Relaxed structures: Fm-3m BaTe(100) on Cmce P(010)

6 cells of BaTe(100) on 10 of P(010), with [01-3] along [10-1]; the film is strained by +1.0% and −1.3% in the plane and +0.3% along its normal. The learned potential PET-MAD placed the film on the substrate, for up to three pairs of terminations. DFT then relaxed up to 6 Å on each side of the interface, with the rest of the substrate held and the rest of the film rigid, and the same atoms of each slab alone.

The interface (36 Ba, 200 P and 36 Te atoms), relaxed in r2SCAN+rVV10:
272
Lattice="6.5743 8.9673 0 -13.1486 4.4837 0 0 0 57.6" pbc="T T F"
P -0.008 0.436 6.648
P -9.87 4.92 6.648
P -6.582 4.92 6.648
P -3.295 4.92 6.648
P -0.008 4.92 6.648
P 3.279 4.92 6.648
P -6.582 9.404 6.648
P -3.295 9.404 6.648
P -0.008 9.404 6.648
P 3.279 9.404 6.648
P -4.939 1.893 6.655
P -1.651 1.893 6.655
P -11.513 6.376 6.655
P -8.226 6.376 6.655
P -4.939 6.376 6.655
P -1.651 6.376 6.655
P 1.636 6.376 6.655
P -8.226 10.86 6.655
P -4.939 10.86 6.655
P -1.651 10.86 6.655
P -4.938 2.674 8.745
P -1.651 2.674 8.745
P 1.636 2.674 8.745
P -9.87 4.137 8.74
P -6.583 4.137 8.74
P -3.296 4.137 8.74
P -0.009 4.137 8.74
P -8.225 7.158 8.745
P -4.938 7.158 8.745
P -1.651 7.158 8.745
P 1.636 7.158 8.745
P 4.923 7.158 8.745
P -9.87 8.621 8.74
P -6.583 8.621 8.74
P -3.296 8.621 8.74
P -0.009 8.621 8.74
P 3.278 8.621 8.74
P -4.938 11.642 8.745
P -1.651 11.642 8.745
P -6.583 13.105 8.74
P -3.287 1.855 11.96
P 0 1.855 11.96
P -11.505 4.871 11.96
P -8.218 4.871 11.96
P -4.931 4.871 11.96
P -1.644 4.871 11.96
P 1.644 4.871 11.96
P -9.861 6.339 11.96
P -6.574 6.339 11.96
P -3.287 6.339 11.96
P 0 6.339 11.96
P 3.287 6.339 11.96
P -8.218 9.354 11.96
P -4.931 9.354 11.96
P -1.644 9.354 11.96
P 1.644 9.354 11.96
P 4.931 9.354 11.96
P -6.574 10.822 11.96
P -3.287 10.822 11.96
P 0 10.822 11.96
P -6.574 2.629 14.071
P -3.287 2.629 14.071
P 0 2.629 14.071
P -11.505 4.097 14.071
P -8.218 4.097 14.071
P -4.931 4.097 14.071
P -1.644 4.097 14.071
P 1.644 4.097 14.071
P -9.861 7.112 14.071
P -6.574 7.112 14.071
P -3.287 7.112 14.071
P 0 7.112 14.071
P 3.287 7.112 14.071
P -8.218 8.58 14.071
P -4.931 8.58 14.071
P -1.644 8.58 14.071
P 1.644 8.58 14.071
P 4.931 8.58 14.071
P -6.574 11.596 14.071
P -3.287 11.596 14.071
P 0 0.387 17.29
P -4.931 1.855 17.29
P -1.644 1.855 17.29
P -9.861 4.871 17.29
P -6.574 4.871 17.29
P -3.287 4.871 17.29
P 0 4.871 17.29
P 3.287 4.871 17.29
P -11.505 6.339 17.29
P -8.218 6.339 17.29
P -4.931 6.339 17.29
P -1.644 6.339 17.29
P 1.644 6.339 17.29
P -6.574 9.354 17.29
P -3.287 9.354 17.29
P 0 9.354 17.29
P 3.287 9.354 17.29
P -8.218 10.822 17.29
P -4.931 10.822 17.29
P -1.644 10.822 17.29
P -4.931 2.629 19.401
P -1.644 2.629 19.401
P 1.644 2.629 19.401
P -9.861 4.097 19.401
P -6.574 4.097 19.401
P -3.287 4.097 19.401
P 0 4.097 19.401
P -8.218 7.112 19.401
P -4.931 7.112 19.401
P -1.644 7.112 19.401
P 1.644 7.112 19.401
P 4.931 7.112 19.401
P -9.861 8.58 19.401
P -6.574 8.58 19.401
P -3.287 8.58 19.401
P 0 8.58 19.401
P 3.287 8.58 19.401
P -4.931 11.596 19.401
P -1.644 11.596 19.401
P -6.574 13.064 19.401
P -3.287 1.855 22.62
P 0 1.855 22.62
P -11.505 4.871 22.62
P -8.218 4.871 22.62
P -4.931 4.871 22.62
P -1.644 4.871 22.62
P 1.644 4.871 22.62
P -9.861 6.339 22.62
P -6.574 6.339 22.62
P -3.287 6.339 22.62
P 0 6.339 22.62
P 3.287 6.339 22.62
P -8.218 9.354 22.62
P -4.931 9.354 22.62
P -1.644 9.354 22.62
P 1.644 9.354 22.62
P 4.931 9.354 22.62
P -6.574 10.822 22.62
P -3.287 10.822 22.62
P 0 10.822 22.62
P -6.574 2.629 24.731
P -3.287 2.629 24.731
P 0 2.629 24.731
P -11.505 4.097 24.731
P -8.218 4.097 24.731
P -4.931 4.097 24.731
P -1.644 4.097 24.731
P 1.644 4.097 24.731
P -9.861 7.112 24.731
P -6.574 7.112 24.731
P -3.287 7.112 24.731
P 0 7.112 24.731
P 3.287 7.112 24.731
P -8.218 8.58 24.731
P -4.931 8.58 24.731
P -1.644 8.58 24.731
P 1.644 8.58 24.731
P 4.931 8.58 24.731
P -6.574 11.596 24.731
P -3.287 11.596 24.731
P -0.006 0.342 27.888
P -4.91 1.81 27.924
P -9.847 4.814 27.926
P -11.496 6.279 27.919
P -8.192 6.276 27.881
P 1.653 6.29 27.945
P -3.288 9.323 27.908
P 0.004 9.331 27.942
P -1.641 10.801 27.949
P -1.645 1.82 28.002
P -6.548 4.803 27.989
P -3.278 4.824 27.975
P 0.009 4.807 27.968
P 3.297 4.816 27.995
P -4.922 6.293 28.006
P -1.629 6.284 27.975
P -6.569 9.309 28.01
P 3.303 9.299 28.006
P -8.214 10.774 28.003
P -4.936 10.794 27.99
P 1.643 2.538 30.047
P -8.215 6.981 30.032
P -6.569 13.089 30.032
P -4.909 2.538 30.053
P -1.633 2.605 30.135
P -6.559 4.019 30.121
P -9.844 4.074 30.06
P -3.303 4.06 30.089
P 0.039 4.055 30.103
P 1.62 7.03 30.085
P -4.899 7.107 30.111
P -1.643 7.102 30.072
P 4.966 7.087 30.105
P -9.85 8.477 30.093
P -6.604 8.502 30.111
P 3.272 8.506 30.131
P -3.268 8.607 30.056
P 0.015 8.552 30.053
P -1.657 11.537 30.092
P -4.936 11.592 30.107
Ba -2.741 1.113 33.333
Ba -4.924 5.539 33.302
Ba -7.118 10.08 33.287
Te -12.588 4.467 33.435
Te -8.215 6.71 33.421
Te -3.84 8.906 33.438
Te -6.043 2.206 33.464
Ba -9.317 3.321 33.476
Ba 1.652 3.366 33.472
Te -1.633 4.447 33.476
Te 2.75 6.73 33.464
Ba -0.547 7.806 33.484
Te -2.737 1.101 36.878
Ba -6.016 2.228 36.917
Te -9.315 3.341 36.918
Te 1.65 3.342 36.918
Ba -12.61 4.455 36.908
Ba -1.654 4.453 36.92
Te -4.933 5.58 36.868
Ba -8.202 6.717 36.904
Ba 2.757 6.716 36.916
Te -0.548 7.825 36.925
Ba -3.85 8.93 36.909
Te -7.118 10.068 36.863
Ba -2.738 1.101 40.415
Te -6.025 2.222 40.415
Ba -9.312 3.343 40.415
Ba 1.645 3.343 40.415
Te -12.6 4.464 40.415
Te -1.642 4.464 40.415
Ba -4.93 5.585 40.415
Te -8.217 6.706 40.415
Te 2.74 6.706 40.415
Ba -0.547 7.827 40.415
Te -3.834 8.948 40.415
Ba -7.121 10.069 40.415
Te -2.738 1.101 43.937
Ba -6.025 2.222 43.937
Te -9.312 3.343 43.937
Te 1.645 3.343 43.937
Ba -12.6 4.464 43.937
Ba -1.642 4.464 43.937
Te -4.93 5.585 43.937
Ba -8.217 6.706 43.937
Ba 2.74 6.706 43.937
Te -0.547 7.827 43.937
Ba -3.834 8.948 43.937
Te -7.121 10.069 43.937
Te -6.021 2.221 47.438
Te -12.596 4.463 47.438
Te -1.638 4.463 47.438
Te -8.213 6.705 47.438
Te 2.744 6.705 47.438
Te -3.83 8.947 47.438
Ba -2.733 1.103 47.459
Ba -9.308 3.344 47.459
Ba 1.649 3.344 47.459
Ba -4.925 5.586 47.459
Ba -0.542 7.828 47.459
Ba -7.116 10.07 47.459
Te -2.732 1.098 50.942
Ba -6.02 2.218 50.859
Te -9.306 3.34 50.942
Te 1.651 3.34 50.942
Ba -12.595 4.46 50.859
Ba -1.638 4.46 50.859
Te -4.923 5.581 50.942
Ba -8.212 6.702 50.859
Ba 2.745 6.702 50.859
Te -0.541 7.823 50.942
Ba -3.829 8.944 50.859
Te -7.115 10.065 50.942

The strained slab of Fm-3m BaTe(100) alone (36 Ba and 36 Te atoms), relaxed in r2SCAN+rVV10:
72
Lattice="6.5743 8.9673 0 -13.1486 4.4837 0 0 0 30.72" pbc="T T F"
Te -6.022 2.229 6.593
Te -12.596 4.47 6.593
Te -1.639 4.47 6.593
Te -8.214 6.712 6.593
Te 2.743 6.712 6.593
Te -3.83 8.954 6.593
Ba -2.736 1.107 6.676
Ba -9.311 3.349 6.674
Ba 1.647 3.35 6.675
Ba -4.928 5.59 6.676
Ba -0.545 7.832 6.675
Ba -7.119 10.075 6.677
Te -2.739 1.109 10.098
Ba -6.027 2.231 10.076
Te -9.314 3.351 10.098
Te 1.644 3.352 10.098
Ba -12.601 4.471 10.076
Ba -1.643 4.472 10.077
Te -4.931 5.593 10.098
Ba -8.218 6.715 10.076
Ba 2.739 6.716 10.077
Te -0.548 7.835 10.098
Ba -3.836 8.955 10.076
Te -7.122 10.077 10.097
Ba -2.742 1.112 13.6
Te -6.029 2.232 13.6
Ba -9.316 3.353 13.6
Ba 1.641 3.353 13.6
Te -12.603 4.474 13.6
Te -1.646 4.474 13.6
Ba -4.933 5.595 13.6
Te -8.22 6.716 13.6
Te 2.737 6.716 13.6
Ba -0.55 7.837 13.6
Te -3.837 8.958 13.6
Ba -7.124 10.079 13.6
Te -2.742 1.112 17.121
Ba -6.029 2.232 17.121
Te -9.316 3.353 17.121
Te 1.641 3.353 17.121
Ba -12.603 4.474 17.121
Ba -1.646 4.474 17.121
Te -4.933 5.595 17.121
Ba -8.22 6.716 17.121
Ba 2.737 6.716 17.121
Te -0.55 7.837 17.121
Ba -3.837 8.958 17.121
Te -7.124 10.079 17.121
Ba -2.737 1.113 20.644
Te -6.025 2.231 20.622
Ba -9.311 3.355 20.644
Ba 1.646 3.355 20.644
Te -12.599 4.473 20.622
Te -1.642 4.473 20.622
Ba -4.928 5.597 20.644
Te -8.216 6.715 20.622
Te 2.741 6.715 20.622
Ba -0.545 7.838 20.644
Te -3.833 8.957 20.622
Ba -7.12 10.08 20.644
Ba -6.024 2.229 24.044
Ba -12.598 4.471 24.044
Ba -1.641 4.471 24.044
Ba -8.215 6.712 24.044
Ba 2.742 6.712 24.044
Ba -3.833 8.954 24.044
Te -2.736 1.108 24.127
Te -9.31 3.35 24.127
Te 1.647 3.35 24.127
Te -4.927 5.592 24.127
Te -0.544 7.834 24.127
Te -7.118 10.075 24.127
